Relaxed structures: Fm-3m CsF(100) on I4mm Pb2ZrTiO6(110) [perovskite (100)]

2 cells of CsF(100) on 1 of Pb2ZrTiO6(110), with [010] along [1-11]; the film is strained by −1.5% and −4.5% in the plane and +1.6% along its normal. The learned potential PET-MAD placed the film on the substrate, for up to three pairs of terminations. DFT then relaxed up to 6 Å on each side of the interface, with the rest of the substrate held and the rest of the film rigid, and the same atoms of each slab alone.

The interface (14 Cs, 14 F, 30 O, 10 Pb, 5 Ti and 5 Zr atoms), relaxed in r2SCAN+rVV10:
78
Lattice="5.7721 0 0 -0.1768 5.7694 0 0 0 51.84" pbc="T T F"
Pb 1.295 1.424 6.61
O 4.802 1.561 6.581
O 1.714 3.699 6.711
Pb 4.099 3.858 6.68
Ti 1.473 4.09 8.532
O -0.028 5.157 8.472
O 2.815 5.531 8.499
Zr 4.496 1.129 8.575
O 3.434 2.858 8.631
O 0.628 2.261 8.676
O 1.745 3.916 10.543
Pb 4.185 4.093 10.636
O 4.719 1.111 10.664
Pb 1.432 1.33 10.689
Ti 4.495 1.239 12.622
O 0.276 2.449 12.622
O 3.178 2.515 12.622
Zr 1.508 4.136 12.622
O 3.156 5.418 12.622
O 0.105 5.496 12.622
O 4.691 1.049 14.572
Pb 1.448 1.395 14.631
Pb 4.246 4.279 14.631
O 1.716 3.934 14.69
Zr 4.482 1.251 16.64
O 0.358 2.534 16.64
O 3.08 2.611 16.64
Ti 1.52 4.124 16.64
O 3.074 5.334 16.64
O 0.204 5.4 16.64
Pb 1.448 1.395 18.65
O 1.716 3.934 18.591
Pb 4.246 4.279 18.65
O 4.691 1.049 18.709
Ti 4.503 1.253 20.645
Zr 1.51 4.135 20.646
O 3.133 5.437 20.649
O 0.296 2.423 20.65
O 3.209 2.534 20.659
O 0.066 5.442 20.672
O 4.656 1.046 22.61
O 1.705 3.936 22.726
Pb 4.302 4.304 22.655
Pb 1.522 1.417 22.785
Zr 4.509 1.242 24.624
O 0.315 2.584 24.644
Ti 1.539 4.142 24.603
O 0.214 5.412 24.645
O 3.065 2.577 24.678
O 3.03 5.365 24.657
F 1.596 4.052 26.682
F 4.595 1.147 26.804
Cs 1.691 1.179 26.992
Cs 4.478 4.049 26.976
Cs 4.575 1.185 30.005
Cs 1.598 4.072 29.986
F 1.688 1.189 30.097
F 4.483 4.071 30.089
Cs 1.699 1.191 33.051
F 4.586 1.191 33.051
F 1.611 4.076 33.051
Cs 4.497 4.076 33.051
F 1.699 1.191 36.072
Cs 4.586 1.191 36.072
Cs 1.611 4.076 36.072
F 4.497 4.076 36.072
Cs 1.699 1.191 39.094
F 4.586 1.191 39.094
F 1.611 4.076 39.094
Cs 4.497 4.076 39.094
Cs 4.59 1.198 42.127
Cs 1.616 4.082 42.127
F 1.703 1.202 42.227
F 4.5 4.086 42.227
F 4.582 1.194 45.069
F 1.608 4.078 45.069
Cs 1.699 1.193 45.212
Cs 4.496 4.077 45.212

The strained slab of Fm-3m CsF(100) alone (14 Cs and 14 F atoms), relaxed in r2SCAN+rVV10:
28
Lattice="5.7721 0 0 -0.1768 5.7694 0 0 0 32" pbc="T T F"
Cs 1.711 1.196 6.862
Cs 4.508 4.08 6.862
F 4.594 1.196 7.005
F 1.62 4.081 7.005
F 1.706 1.196 9.85
Cs 4.596 1.194 9.946
Cs 1.622 4.079 9.946
F 4.504 4.081 9.85
Cs 1.712 1.192 12.978
F 4.598 1.192 12.978
F 1.623 4.077 12.978
Cs 4.509 4.077 12.978
F 1.712 1.192 15.999
Cs 4.598 1.192 15.999
Cs 1.623 4.077 15.999
F 4.509 4.077 15.999
Cs 1.712 1.192 19.021
F 4.598 1.192 19.021
F 1.623 4.077 19.021
Cs 4.509 4.077 19.021
Cs 4.602 1.199 22.054
Cs 1.628 4.084 22.054
F 1.715 1.203 22.154
F 4.513 4.087 22.154
F 4.594 1.195 24.996
F 1.62 4.08 24.996
Cs 1.711 1.194 25.139
Cs 4.508 4.079 25.139

The interface (14 Cs, 14 F, 30 O, 10 Pb, 5 Ti and 5 Zr atoms), relaxed in r2SCAN+rVV10:
78
Lattice="5.7721 0 0 -0.1768 5.7694 0 0 0 53.76" pbc="T T F"
O 0.216 2.483 7.297
O 3.113 5.479 7.305
O 3.178 2.519 7.384
Zr 1.514 4.131 7.381
O 0.097 5.491 7.362
Ti 4.5 1.241 7.481
Pb 4.305 4.229 9.149
Pb 1.519 1.359 9.174
O 4.66 1.079 9.276
O 1.671 3.965 9.328
O 0.354 2.541 11.346
O 3.076 2.59 11.309
Ti 1.515 4.126 11.348
O 3.079 5.32 11.342
O 0.221 5.396 11.332
Zr 4.483 1.246 11.357
Pb 1.448 1.395 13.332
O 1.716 3.934 13.273
Pb 4.246 4.279 13.332
O 4.691 1.049 13.391
Ti 4.495 1.239 15.341
O 0.276 2.449 15.341
O 3.178 2.515 15.341
Zr 1.508 4.136 15.341
O 3.156 5.418 15.341
O 0.105 5.496 15.341
O 4.691 1.049 17.292
Pb 1.448 1.395 17.351
O 1.716 3.934 17.41
Pb 4.246 4.279 17.351
Zr 4.482 1.251 19.36
O 0.358 2.534 19.36
O 3.08 2.611 19.36
Ti 1.52 4.124 19.36
O 3.074 5.334 19.36
O 0.204 5.4 19.36
Pb 1.506 1.424 21.297
O 1.684 3.912 21.313
O 4.673 1.018 21.432
Pb 4.358 4.339 21.363
O 0.446 2.278 23.262
O -0.08 5.232 23.347
Ti 4.536 1.302 23.411
Zr 1.597 4.13 23.403
O 3.341 2.693 23.466
O 3.017 5.593 23.462
O 4.905 1.062 25.292
Pb 4.577 4.48 25.254
Pb 1.408 1.53 25.39
O 1.222 3.784 25.414
F 1.333 1.701 27.992
Cs 4.263 1.761 28.152
F 4.365 4.669 28.219
Cs 1.454 4.585 28.252
Cs 1.416 1.688 31.186
F 4.298 1.711 31.209
Cs 4.251 4.596 31.224
F 1.366 4.567 31.27
F 1.427 1.701 34.234
Cs 4.313 1.701 34.234
Cs 1.339 4.586 34.234
F 4.225 4.586 34.234
Cs 1.427 1.701 37.255
F 4.313 1.701 37.255
F 1.339 4.586 37.255
Cs 4.225 4.586 37.255
F 1.427 1.701 40.277
Cs 4.313 1.701 40.277
Cs 1.339 4.586 40.277
F 4.225 4.586 40.277
Cs 1.432 1.708 43.31
Cs 4.229 4.592 43.31
F 4.316 1.712 43.41
F 1.342 4.596 43.41
F 1.424 1.704 46.252
F 4.222 4.588 46.252
Cs 4.312 1.703 46.395
Cs 1.338 4.588 46.395
